Relaxed point defects in ScVO4 (I41/amd)

Each is one defect in a periodic cell, named by the atoms that it adds and removes. Nearby atoms may have rearranged, and its site needn't be the most stable one. Unless it was free, the lattice is the bulk crystal's, which may come from another functional.

Ru in place of one V atom (O48RuSc12V11, charge +3), loosely relaxed in HSE06:
72
Lattice="6.781 -6.781 0 3.3905 -3.3905 9.1745 -3.3905 -10.1715 3.0582" pbc="T T T"
Sc -0.024 -1.896 0.743
V 3.43 -5.108 0.764
O 0.001 -3.875 1.157
O 3.356 -10.567 1.833
O 3.4 -6.38 1.895
O 3.405 -3.805 1.852
Sc 3.351 -8.478 2.269
V -0.061 -5.141 2.296
O 1.23 -8.458 2.711
O 5.474 -8.451 2.698
O 1.275 -1.676 2.719
O -1.451 -8.472 2.856
O 5.406 -11.878 3.348
O -1.315 -11.889 3.439
O 1.207 -5.097 3.438
O 1.302 -11.865 3.451
Sc 3.379 -11.655 3.81
V -0.047 -8.461 3.831
V 6.762 -8.429 3.816
Sc 3.185 -5.07 3.838
O 3.388 -9.676 4.201
O 3.388 -7.094 4.311
O 3.363 -16.59 4.372
O 3.36 -13.911 4.37
O 6.782 -7.035 4.806
O -0.003 -9.763 4.916
O 6.772 -9.714 4.926
O -0.015 -7.178 4.956
Ru 3.385 -15.25 5.351
Sc -0.01 -11.865 5.353
Sc 6.775 -11.832 5.375
V 3.445 -8.415 5.352
O 4.674 -11.861 5.742
O 2.098 -11.87 5.807
O 2.081 -5.044 5.821
O 4.68 -5.039 5.751
O 4.737 -15.255 6.314
O 2.058 -15.245 6.352
O 4.762 -8.453 6.401
O 2.185 -8.492 6.498
V 3.409 -11.905 6.883
Sc 6.793 -8.516 6.89
Sc 0.204 -8.448 6.901
V 3.405 -5.08 6.888
O -0.017 -13.162 7.249
O 6.775 -13.176 7.321
O 6.788 -10.569 7.319
O 0.009 -10.544 7.272
O 3.426 -13.295 7.882
O 3.427 -6.413 7.945
O 3.432 -10.632 8.004
O 3.413 -3.814 8.039
V 0.012 -11.86 8.321
V 6.79 -11.875 8.41
Sc 3.427 -8.518 8.414
Sc 3.392 -15.262 8.728
O 5.499 -15.275 8.789
O 5.54 -8.513 8.826
O 1.317 -8.501 8.868
O 8.203 -8.503 8.927
O 5.494 -18.638 9.436
O 1.31 -11.9 9.437
O 5.489 -11.885 9.509
O 8.096 -11.877 9.491
V 6.77 -15.276 9.932
Sc 3.434 -11.877 9.929
O 3.414 -16.566 10.44
O 3.371 -13.968 10.445
O 3.355 -9.843 10.411
O 6.744 -16.559 11.058
Sc 6.785 -18.659 11.153
V 3.387 -15.27 11.558

Ru in place of one V atom (O48RuSc12V11, charge +2, atomic moments summing to 0.9 μB), loosely relaxed in HSE06:
72
Lattice="6.781 -6.781 0 3.3905 -3.3905 9.1745 -3.3905 -10.1715 3.0582" pbc="T T T"
Sc 0.052 -1.876 0.663
V 3.566 -5.112 0.841
O 0.111 -3.901 1.093
O 3.363 -10.542 1.811
O 3.345 -6.398 1.912
O 3.356 -3.813 1.892
Sc 3.2 -8.482 2.336
V 0.021 -5.16 2.253
O 5.339 -8.599 2.717
O 0.92 -8.513 2.653
O 1.252 -1.828 2.668
O -1.262 -11.893 3.35
O 5.461 -11.888 3.272
O 1.85 -15.274 3.396
O 1.308 -11.866 3.362
O -1.902 -8.47 3.42
O 1.263 -5.125 3.423
Sc 3.395 -11.703 3.725
V 6.694 -8.485 3.715
Sc 3.31 -5.069 3.835
V -0.229 -8.48 3.914
O 3.193 -9.696 4.186
O 3.27 -7.137 4.298
O 3.361 -16.893 4.69
O 3.354 -13.626 4.688
O 6.714 -7.168 4.82
O 6.724 -9.752 4.857
O -0.029 -9.768 4.974
O -0.002 -7.177 4.958
Ru 3.357 -15.26 5.148
Sc -0.041 -11.88 5.302
Sc 6.792 -11.829 5.338
V 3.298 -8.45 5.356
O 4.686 -11.695 5.683
O 4.694 -5.061 5.711
O 2.021 -11.749 5.831
O 2.1 -5.025 5.816
O 2.097 -15.254 6.371
O 4.616 -15.26 6.391
O 4.629 -8.505 6.426
O 2.05 -8.472 6.484
Sc 6.684 -8.472 6.656
V 3.401 -11.849 6.788
Sc 0.007 -8.434 6.903
V 3.434 -5.074 6.859
O -0.012 -13.146 7.28
O 6.738 -13.123 7.29
O -0.068 -10.537 7.333
O 6.846 -10.512 7.282
O 3.463 -13.175 7.879
O 3.455 -10.592 7.943
O 3.471 -6.422 7.899
O 3.477 -3.813 8.015
Sc 3.406 -15.261 8.421
V -0.007 -11.855 8.359
V 6.836 -11.82 8.373
Sc 3.482 -8.51 8.406
O 5.516 -15.249 8.779
O 5.818 -8.488 8.753
O 1.347 -8.481 8.882
O 8.185 -11.871 9.355
O 5.473 -18.661 9.502
O 1.307 -11.857 9.488
O 5.568 -11.826 9.553
Sc 3.512 -11.909 9.72
V 6.795 -15.257 9.915
O 3.462 -16.581 10.326
O 3.363 -13.973 10.312
O 3.416 -9.858 10.348
O 6.761 -16.532 11.06
Sc 6.773 -18.651 11.186
V 3.422 -15.273 11.419

Ru in place of one V atom (O48RuSc12V11, charge +1, atomic moments summing to 1.8 μB), relaxed in HSE06:
72
Lattice="6.781 -6.781 0 3.3905 -3.3905 9.1745 -3.3905 -10.1715 3.0582" pbc="T T T"
V 3.396 -5.088 0.759
Sc -0.008 -1.777 0.761
O -0.013 -3.807 1.204
O 3.397 -10.556 1.859
O 3.406 -6.384 1.858
O 3.4 -3.788 1.857
Sc 3.384 -8.469 2.285
V -0.026 -5.109 2.295
O -1.323 -8.484 2.743
O 1.297 -8.47 2.73
O 5.477 -8.456 2.731
O 1.291 -1.677 2.728
O -1.306 -11.882 3.405
O 1.307 -11.862 3.4
O 5.457 -11.876 3.383
O 1.275 -5.101 3.39
Sc 3.389 -11.788 3.825
V -0.007 -8.476 3.819
V 6.776 -8.468 3.829
Sc 3.302 -5.081 3.825
O 3.376 -16.573 4.2
O 3.388 -13.951 4.194
O 3.398 -9.754 4.255
O 3.39 -7.15 4.269
O -0.004 -9.778 4.911
O 6.783 -9.776 4.911
O -0.014 -7.181 4.922
O 6.789 -7.15 4.904
V 3.416 -8.454 5.349
Ru 3.392 -15.259 5.356
Sc -0.007 -11.867 5.356
Sc 6.769 -11.866 5.361
O 2.088 -11.884 5.797
O 4.679 -11.885 5.78
O 2.074 -5.083 5.793
O 4.68 -5.076 5.787
O 2.119 -8.476 6.449
O 4.719 -8.467 6.431
O 2.064 -15.26 6.488
O 4.715 -15.258 6.492
V 3.389 -11.881 6.889
Sc 0.09 -8.465 6.884
Sc 6.789 -8.486 6.885
V 3.383 -5.093 6.882
O -0.019 -13.166 7.302
O 6.778 -13.171 7.32
O 0.006 -10.555 7.309
O 6.773 -10.562 7.322
O 3.394 -13.199 7.964
O 3.4 -10.577 7.973
O 3.4 -6.4 7.972
O 3.396 -3.794 7.972
V 0.003 -11.863 8.386
V 6.782 -11.867 8.41
Sc 3.399 -8.488 8.409
Sc 3.39 -15.261 8.547
O 1.31 -8.472 8.84
O 5.486 -15.25 8.853
O 5.481 -8.48 8.851
O 8.099 -8.472 8.85
O 5.489 -18.643 9.492
O 1.303 -11.875 9.483
O 5.48 -11.873 9.504
O 8.09 -11.871 9.493
V 6.789 -15.248 9.938
Sc 3.401 -11.872 9.94
O 3.392 -16.556 10.393
O 3.381 -13.963 10.398
O 3.371 -9.799 10.383
O 6.783 -16.552 11.022
Sc 6.781 -18.646 11.354
V 3.389 -15.261 11.5

Ru in place of one V atom (O48RuSc12V11, atomic moments summing to 0.9 μB), loosely relaxed in HSE06:
72
Lattice="6.781 -6.781 0 3.3905 -3.3905 9.1745 -3.3905 -10.1715 3.0582" pbc="T T T"
V 3.363 -5.073 0.754
Sc -0.017 -1.629 0.779
O -0.037 -3.732 1.247
O 3.412 -10.535 1.845
O 3.379 -6.377 1.846
O 3.376 -3.767 1.84
Sc 3.399 -8.459 2.274
V -0.032 -5.068 2.275
O -1.258 -8.455 2.701
O 1.33 -8.451 2.725
O 5.483 -8.397 2.723
O 1.298 -1.615 2.739
O -1.311 -11.86 3.413
O 1.311 -11.866 3.398
O 5.463 -11.88 3.383
O 1.275 -5.093 3.362
Sc 3.398 -11.928 3.841
V 0.025 -8.469 3.811
V 6.78 -8.437 3.827
Sc 3.303 -5.095 3.832
O 3.385 -16.482 4.096
O 3.366 -14.03 4.103
O 3.394 -7.191 4.25
O 3.42 -9.813 4.273
O 0.035 -9.787 4.883
O 6.785 -9.774 4.868
O 0.024 -7.177 4.919
O 6.783 -7.146 4.937
Sc 6.77 -11.866 5.334
V 3.431 -8.498 5.334
Sc -0.003 -11.863 5.375
Ru 3.392 -15.26 5.467
O 2.089 -11.934 5.802
O 4.684 -11.943 5.777
O 2.069 -5.109 5.763
O 4.68 -5.097 5.824
O 2.132 -8.501 6.437
O 4.731 -8.482 6.423
O 4.804 -15.287 6.49
O 1.991 -15.249 6.508
V 3.393 -11.915 6.887
Sc 0.099 -8.472 6.884
Sc 6.798 -8.473 6.895
V 3.362 -5.113 6.884
O -0.038 -13.172 7.314
O 6.787 -13.172 7.33
O 0.03 -10.564 7.308
O 6.754 -10.566 7.284
O 3.405 -10.589 7.943
O 3.372 -3.798 7.944
O 3.402 -13.213 7.985
O 3.38 -6.41 7.975
V 0.005 -11.867 8.404
V 6.772 -11.856 8.397
Sc 3.376 -8.494 8.386
Sc 3.38 -15.262 8.566
O 1.298 -8.459 8.809
O 8.025 -8.473 8.8
O 5.463 -15.244 8.896
O 5.436 -8.468 8.864
O 5.477 -18.628 9.483
O 1.319 -11.888 9.473
O 5.47 -11.86 9.488
O 8.077 -11.837 9.484
V 6.791 -15.23 9.939
Sc 3.388 -11.849 9.953
O 3.358 -9.747 10.333
O 3.37 -16.544 10.405
O 3.383 -13.949 10.412
O 6.803 -16.541 11.005
Sc 6.775 -18.643 11.486
V 3.385 -15.248 11.512

Ru in place of one V atom (O48RuSc12V11, charge -1), loosely relaxed in HSE06:
72
Lattice="6.781 -6.781 0 3.3905 -3.3905 9.1745 -3.3905 -10.1715 3.0582" pbc="T T T"
V 3.384 -5.078 0.761
Sc -0.004 -1.636 0.76
O -0.021 -3.751 1.252
O 3.432 -6.387 1.846
O 3.436 -10.537 1.883
O 3.427 -3.778 1.854
Sc 3.406 -8.464 2.299
V 0.004 -5.087 2.285
O -1.253 -8.467 2.692
O 5.484 -8.428 2.73
O 1.306 -1.65 2.738
O 1.336 -8.462 2.759
O 1.328 -5.118 3.339
O -1.299 -11.887 3.397
O 1.313 -11.852 3.375
O 5.499 -11.886 3.398
Sc 3.406 -11.938 3.819
V 0.011 -8.482 3.818
V 6.784 -8.478 3.826
Sc 3.421 -5.1 3.833
O 3.382 -16.554 4.047
O 3.376 -13.97 4.055
O 3.417 -9.816 4.3
O 3.395 -7.2 4.252
O -0.015 -9.794 4.896
O 6.781 -9.815 4.868
O -0.025 -7.187 4.923
O 6.78 -7.217 4.958
Sc 6.768 -11.888 5.34
Ru 3.401 -15.267 5.387
Sc -0.003 -11.87 5.356
V 3.403 -8.495 5.353
O 2.078 -11.915 5.798
O 4.686 -11.925 5.789
O 2.06 -5.126 5.759
O 4.682 -5.116 5.856
O 2.081 -8.481 6.413
O 4.698 -8.47 6.461
O 2.061 -15.264 6.642
O 4.733 -15.27 6.647
V 3.384 -11.882 6.883
Sc -0.015 -8.471 6.896
Sc 6.787 -8.461 6.883
V 3.349 -5.121 6.88
O -0.033 -13.173 7.322
O 6.775 -13.155 7.33
O 0.02 -10.565 7.318
O 6.752 -10.553 7.305
O 3.395 -10.547 7.928
O 3.36 -3.785 7.895
O 3.392 -13.141 8.019
O 3.367 -6.402 8.005
Sc 3.384 -15.262 8.411
V -0.002 -11.868 8.408
V 6.766 -11.848 8.408
Sc 3.374 -8.472 8.403
O 8.025 -8.469 8.791
O 1.302 -8.443 8.803
O 5.466 -15.219 8.938
O 5.438 -8.467 8.896
O 5.469 -18.636 9.483
O 1.312 -11.874 9.479
O 5.472 -11.852 9.512
O 8.075 -11.856 9.483
V 6.809 -15.216 9.944
Sc 3.379 -11.864 9.94
O 3.365 -9.765 10.339
O 3.384 -16.556 10.39
O 3.376 -13.938 10.406
O 6.825 -16.548 10.969
Sc 6.777 -18.644 11.505
V 3.391 -15.252 11.478

Ru in place of one V atom (O48RuSc12V11, charge -2, atomic moments summing to 0.9 μB), loosely relaxed in HSE06:
72
Lattice="6.781 -6.781 0 3.3905 -3.3905 9.1745 -3.3905 -10.1715 3.0582" pbc="T T T"
Sc -0.01 -1.605 0.743
V 3.4 -5.076 0.768
O -0.015 -3.741 1.286
O 3.471 -10.512 1.915
O 3.473 -6.382 1.857
O 3.457 -3.771 1.852
Sc 3.409 -8.457 2.318
V 0.025 -5.092 2.289
O -1.236 -8.452 2.664
O 5.487 -8.412 2.717
O 1.344 -8.454 2.801
O 1.309 -1.639 2.754
O 1.357 -5.134 3.317
O -1.298 -11.892 3.405
O 5.521 -11.908 3.411
O 1.315 -11.845 3.377
Sc 3.417 -11.984 3.802
V -0.003 -8.481 3.826
V 6.776 -8.483 3.828
Sc 3.504 -5.117 3.846
O 3.397 -16.557 3.942
O 3.358 -13.979 3.962
O 3.415 -7.219 4.248
O 3.423 -9.836 4.334
O 6.763 -9.834 4.847
O -0.052 -9.801 4.891
O -0.067 -7.198 4.945
O 6.755 -7.253 4.993
Sc 6.755 -11.898 5.336
Ru 3.414 -15.28 5.356
Sc -0.007 -11.871 5.357
V 3.392 -8.507 5.365
O 2.026 -5.169 5.745
O 4.675 -11.952 5.79
O 2.064 -11.935 5.809
O 4.661 -5.166 5.906
O 2.049 -8.476 6.382
O 4.673 -8.47 6.502
O 2.108 -15.245 6.749
O 4.687 -15.288 6.773
V 3.373 -11.887 6.887
Sc -0.094 -8.469 6.917
Sc 6.771 -8.455 6.887
V 3.304 -5.155 6.88
O -0.036 -13.183 7.327
O 0.011 -10.57 7.314
O 6.728 -10.551 7.295
O 6.742 -13.15 7.352
O 3.312 -3.78 7.819
O 3.387 -10.536 7.904
O 3.337 -6.405 8.049
O 3.393 -13.108 8.063
Sc 3.379 -15.262 8.395
V -0.013 -11.872 8.405
V 6.745 -11.834 8.414
Sc 3.371 -8.467 8.411
O 8.008 -8.475 8.762
O 1.31 -8.42 8.779
O 5.436 -8.469 8.932
O 5.471 -15.181 9.008
O 5.446 -18.631 9.459
O 1.307 -11.868 9.467
O 5.466 -11.827 9.54
O 8.064 -11.841 9.471
Sc 3.366 -11.859 9.941
V 6.844 -15.177 9.95
O 3.369 -9.759 10.321
O 3.383 -16.563 10.412
O 3.365 -13.921 10.436
O 6.861 -16.535 10.923
Sc 6.775 -18.641 11.493
V 3.39 -15.249 11.482
